Relaxed point defects in PaNS (Pnma)

Each is one defect in a periodic cell, named by the atoms that it adds and removes. Nearby atoms may have rearranged, and its site needn't be the most stable one. Unless it was free, the lattice is the bulk crystal's, which may come from another functional.

C in place of one N atom (CN15Pa16S16, charge -1), loosely relaxed in r2SCAN:
48
Lattice="-6.672 -7.5379 0 6.672 -7.5379 0 -6.672 0 8.1108" pbc="T T T"
N -0.865 -10.361 0.298
N -0.873 -6.595 0.302
N -0.862 -2.831 0.301
N -0.863 -14.136 0.367
Pa 1.289 -6.598 0.737
Pa 1.289 -10.364 0.77
Pa 1.296 -2.832 0.762
Pa -5.357 -6.593 0.906
S -3.143 -8.529 1.342
S -3.132 -4.681 1.343
S -3.164 -12.265 1.379
S 3.51 -8.482 1.38
S 0.143 -12.206 2.69
S -6.526 -8.518 2.689
S 0.189 -8.468 2.669
S 0.187 -4.713 2.671
Pa -2.065 -6.602 3.228
Pa -2.054 -14.127 3.296
Pa -2.053 -10.352 3.296
Pa -2.06 -2.835 3.297
C -4.285 -6.595 3.581
N -4.211 -10.387 3.734
N -4.217 -2.804 3.734
N 2.468 -6.593 3.76
N -2.478 -8.485 4.323
N -2.481 -4.712 4.315
N -2.463 -12.253 4.381
N -9.134 -8.47 4.377
Pa -4.62 -12.25 4.831
Pa -4.634 -8.464 4.796
Pa -4.642 -4.729 4.794
Pa -4.621 -0.941 4.826
S -6.853 -10.393 5.44
S -6.854 -6.604 5.431
S -0.183 -6.599 5.443
S -6.849 -2.801 5.442
S -3.508 -10.345 6.726
S -3.496 -6.585 6.706
S -3.508 -2.83 6.723
S -10.201 -6.587 6.76
Pa -7.958 -8.483 7.328
Pa -7.958 -4.706 7.325
Pa -7.926 -12.268 7.383
Pa -1.258 -8.463 7.381
N -5.8 -8.479 7.79
N -5.8 -4.716 7.789
N -5.788 -12.255 7.851
N -5.79 -0.933 7.853

C in place of one N atom (CN15Pa16S16, charge +1), loosely relaxed in r2SCAN:
48
Lattice="-6.672 -7.5379 0 6.672 -7.5379 0 -6.672 0 8.1108" pbc="T T T"
N -0.859 -14.141 0.349
N -0.86 -2.825 0.308
N -0.879 -10.361 0.364
N -0.875 -6.6 0.433
Pa 1.317 -10.387 0.723
Pa 1.347 -6.611 0.675
Pa -5.368 -6.58 0.767
Pa 1.272 -2.804 0.769
S -3.178 -8.494 1.321
S -3.203 -4.677 1.342
S -3.207 -12.305 1.373
S 3.513 -8.546 1.437
S 0.219 -12.265 2.72
S 0.312 -8.532 2.655
S -6.443 -8.435 2.683
S 0.165 -4.665 2.654
Pa -1.747 -6.729 2.949
Pa -2.012 -10.435 3.18
Pa -2.058 -14.176 3.317
Pa -2.234 -2.925 3.422
N -4.177 -10.341 3.688
N 2.465 -6.593 3.8
C -3.771 -6.187 3.961
N -4.293 -2.808 3.952
N -2.373 -8.488 4.148
N -2.934 -5.098 4.111
N -2.458 -12.255 4.323
N -9.164 -8.509 4.417
Pa -4.451 -8.373 4.683
Pa -4.609 -12.199 4.791
Pa -4.659 -0.865 4.942
Pa -4.936 -4.578 5.175
S -6.922 -10.439 5.43
S -0.22 -6.566 5.4
S -0.306 -10.302 5.456
S -6.839 -6.642 5.453
S -3.51 -10.294 6.677
S -3.455 -6.612 6.745
S -10.144 -6.543 6.748
S -3.477 -2.825 6.776
Pa -7.942 -8.507 7.338
Pa -7.954 -12.265 7.406
Pa -1.303 -8.457 7.395
Pa -8.022 -4.689 7.414
N -5.792 -4.705 7.652
N -5.804 -12.248 7.796
N -5.807 -8.481 7.794
N -5.783 -0.94 7.763

C in place of one N atom (CN15Pa16S16, charge +3), loosely relaxed in r2SCAN:
48
Lattice="-6.672 -7.5379 0 6.672 -7.5379 0 -6.672 0 8.1108" pbc="T T T"
N -0.869 -14.138 0.325
N -0.87 -2.833 0.309
N -0.873 -10.357 0.373
N -0.876 -6.605 0.487
Pa 1.317 -10.385 0.735
Pa -5.379 -6.596 0.7
Pa 1.362 -6.608 0.683
Pa 1.264 -2.806 0.768
S -3.199 -8.487 1.326
S -3.203 -12.295 1.378
S 3.51 -8.533 1.426
S -3.195 -4.683 1.352
S 0.167 -4.663 2.649
S 0.304 -8.551 2.667
S -6.444 -8.433 2.681
S -6.394 -4.761 2.744
Pa -1.712 -6.743 2.857
Pa -2.031 -10.42 3.193
Pa -2.041 -14.144 3.31
Pa -2.185 -2.824 3.386
N -4.202 -10.346 3.704
N 2.466 -6.599 3.79
C -3.752 -6.134 3.972
N -4.228 -2.831 3.956
N -2.926 -5.158 4.139
N -2.454 -8.448 4.164
N -2.461 -12.241 4.319
N -9.141 -8.502 4.399
Pa -4.516 -8.495 4.736
Pa -4.626 -12.241 4.799
Pa -4.648 -0.872 4.927
Pa -4.948 -4.543 5.278
S -6.904 -10.413 5.426
S -0.307 -10.291 5.443
S -0.247 -6.554 5.375
S -6.84 -6.636 5.464
S -3.511 -10.318 6.682
S -10.137 -6.552 6.733
S -3.485 -6.631 6.727
S -3.455 -2.816 6.789
Pa -7.935 -8.499 7.35
Pa -7.959 -12.251 7.421
Pa -1.311 -8.462 7.374
Pa -8.034 -4.697 7.418
N -5.787 -4.696 7.617
N -5.792 -0.953 7.742
N -5.805 -12.248 7.788
N -5.798 -8.474 7.796

C in place of one N atom (CN15Pa16S16, atomic moments summing to 0.7 μB), relaxed in r2SCAN:
48
Lattice="-6.672 -7.5379 0 6.672 -7.5379 0 -6.672 0 8.1108" pbc="T T T"
N -0.86 -14.135 0.343
N -0.862 -10.367 0.317
N -0.868 -6.595 0.31
N -0.861 -2.828 0.306
Pa 1.291 -6.595 0.735
Pa 1.29 -10.366 0.77
Pa -5.353 -6.6 0.829
Pa 1.292 -2.826 0.766
S -3.147 -8.517 1.345
S -3.14 -4.69 1.348
S -3.159 -12.264 1.379
S 3.506 -8.482 1.379
S 0.196 -12.256 2.7
S -6.498 -8.488 2.691
S 0.166 -8.466 2.676
S 0.168 -4.714 2.675
Pa -2.06 -6.585 3.218
Pa -2.048 -14.134 3.29
Pa -2.073 -10.355 3.294
Pa -2.063 -2.832 3.297
C -4.316 -6.592 3.584
N -4.22 -10.384 3.745
N 2.466 -6.594 3.75
N -4.218 -2.807 3.752
N -2.522 -8.445 4.322
N -2.497 -4.726 4.336
N -2.458 -12.25 4.366
N -9.131 -8.476 4.369
Pa -4.619 -12.266 4.826
Pa -4.62 -0.927 4.826
Pa -4.653 -8.516 4.86
Pa -4.635 -4.672 4.87
S -6.856 -10.392 5.439
S -6.833 -6.599 5.429
S -0.187 -6.599 5.429
S -6.859 -2.802 5.432
S -3.501 -10.363 6.731
S -10.178 -6.588 6.743
S -3.5 -6.589 6.698
S -3.498 -2.815 6.737
Pa -7.952 -8.485 7.344
Pa -7.951 -4.709 7.339
Pa -7.93 -12.265 7.373
Pa -1.26 -8.469 7.374
N -5.785 -12.253 7.825
N -5.791 -8.484 7.784
N -5.787 -4.71 7.78
N -5.785 -0.943 7.82

C in place of one N atom (CN15Pa16S16, charge +2, atomic moments summing to 0.8 μB), loosely relaxed in r2SCAN:
48
Lattice="-6.672 -7.5379 0 6.672 -7.5379 0 -6.672 0 8.1108" pbc="T T T"
N -0.865 -14.139 0.335
N -0.865 -2.832 0.309
N -0.877 -10.358 0.367
N -0.875 -6.6 0.459
Pa 1.315 -10.383 0.729
Pa -5.375 -6.592 0.727
Pa 1.352 -6.608 0.682
Pa 1.268 -2.806 0.768
S -3.191 -8.486 1.325
S -3.201 -4.682 1.348
S -3.205 -12.3 1.375
S 3.511 -8.54 1.431
S 0.308 -8.54 2.661
S -6.441 -8.432 2.681
S -6.426 -4.744 2.73
S 0.164 -4.663 2.654
Pa -1.725 -6.739 2.911
Pa -2.022 -10.426 3.183
Pa -2.05 -14.163 3.312
Pa -2.214 -2.876 3.404
N -4.188 -10.344 3.696
N 2.465 -6.596 3.793
C -3.763 -6.159 3.974
N -4.265 -2.821 3.953
N -2.926 -5.132 4.131
N -2.408 -8.47 4.158
N -2.457 -12.249 4.317
N -9.153 -8.507 4.405
Pa -4.483 -8.434 4.712
Pa -4.615 -12.218 4.794
Pa -4.652 -0.867 4.932
Pa -4.942 -4.558 5.227
S -6.915 -10.426 5.429
S -0.306 -10.297 5.448
S -0.231 -6.56 5.39
S -6.839 -6.637 5.455
S -3.509 -10.308 6.679
S -3.47 -6.624 6.739
S -10.141 -6.547 6.738
S -3.464 -2.82 6.782
Pa -7.937 -8.497 7.346
Pa -7.957 -12.256 7.413
Pa -1.308 -8.461 7.386
Pa -8.025 -4.696 7.416
N -5.788 -4.7 7.637
N -5.805 -12.247 7.792
N -5.802 -8.475 7.794
N -5.788 -0.948 7.75
